Relaxed point defects in Zr5Hf3O15 (P1)

Each is one defect in a periodic cell, named by the atoms that it adds and removes. Nearby atoms may have rearranged, and its site needn't be the most stable one. Unless it was free, the lattice is the bulk crystal's, which may come from another functional.

One Zr vacancy (Hf12O60Zr19), relaxed in r2SCAN:
91
Lattice="6.4464 -3.2762 -7.263 -5.7036 4.8308 -7.2635 -4.5976 17.768 -14.5277" pbc="T T T"
O -3.325 18.153 -24.732
O -1.35 15.979 -24.6
Zr -4.249 17.335 -22.937
Zr -1.615 15.037 -22.792
O -3.779 15.253 -22.548
O -0.478 15.778 -21.117
O -6.598 19.764 -21.132
O -2.135 13.716 -21.042
O 1.592 13.606 -20.928
O -4.384 17.612 -20.901
Hf -4.295 13.934 -20.846
Zr -1.65 11.66 -20.701
O 0.304 11.183 -20.386
O -3.363 15.36 -19.577
Zr -1.372 14.941 -19.336
Hf -7.43 18.998 -19.343
Zr 1.235 12.655 -19.146
O -4.752 12.938 -19.103
Hf -4.853 16.718 -19.131
O -6.975 16.986 -18.965
O -2.589 10.823 -18.874
O -0.913 12.874 -18.896
O -1.038 9.279 -17.528
O -5.33 15.358 -17.451
O -3.709 17.385 -17.468
O 0.696 11.285 -17.401
O 0.897 7.107 -17.291
O -1.67 15.199 -17.302
Zr -7.492 15.474 -17.283
Zr -1.435 11.489 -17.152
Zr 1.204 9.209 -17.041
Zr -4.996 13.293 -17.046
O 3.135 8.704 -16.741
O -2.967 12.768 -16.722
O -0.316 4.647 -16.551
O -6.543 17.033 -15.998
Hf -1.886 8.412 -15.91
O -0.564 12.902 -15.842
Hf -4.584 16.592 -15.705
Hf 0.631 6.208 -15.474
Hf -2.039 14.321 -15.53
O -7.852 14.68 -15.413
O -1.546 6.454 -15.289
O -1.792 10.424 -15.34
O -4.142 14.515 -15.28
O 0.197 8.394 -15.205
O -5.789 12.42 -15.245
O 1.853 6.901 -13.863
O -4.185 10.979 -13.89
O 3.813 4.69 -13.704
Hf -2.145 5.041 -13.648
Hf -4.647 13.125 -13.579
O -0.061 5.141 -13.53
Zr 0.645 2.751 -13.387
Zr -2.088 11.045 -13.361
O -3.378 6.495 -13.218
O -0.113 10.397 -13.117
O -3.684 14.616 -12.408
Zr -5.076 10.024 -12.055
Hf 3.573 3.71 -11.996
Hf 1.131 6.036 -12.03
O 1.469 3.94 -11.786
O -2.328 4.194 -11.802
O -4.988 12.238 -11.786
O -2.953 10.158 -11.741
O -0.275 1.933 -11.614
O -4.965 8.06 -11.579
O 3.044 2.39 -10.226
O 0.525 6.28 -10.129
O -1.345 8.576 -10.107
O -3.114 6.404 -9.994
Zr -5.156 6.706 -9.976
Zr 0.88 2.579 -9.931
Zr 3.488 0.315 -9.789
Zr -2.597 4.434 -9.753
O -0.604 3.918 -9.515
O 1.851 4.037 -8.659
O -4.313 8.219 -8.665
Zr -2.321 7.687 -8.513
O 0.499 1.675 -8.168
Zr 0.302 5.411 -8.246
O -5.478 5.764 -8.095
O 2.546 -0.516 -8.001
O -3.515 3.583 -7.971
O -1.796 5.59 -7.997
O -0.153 4.029 -6.581
Hf -2.294 4.226 -6.349
Zr 0.376 1.997 -6.063
O -1.4 5.715 -5.167
O -2.633 3.349 -4.529
O -0.647 1.106 -4.358
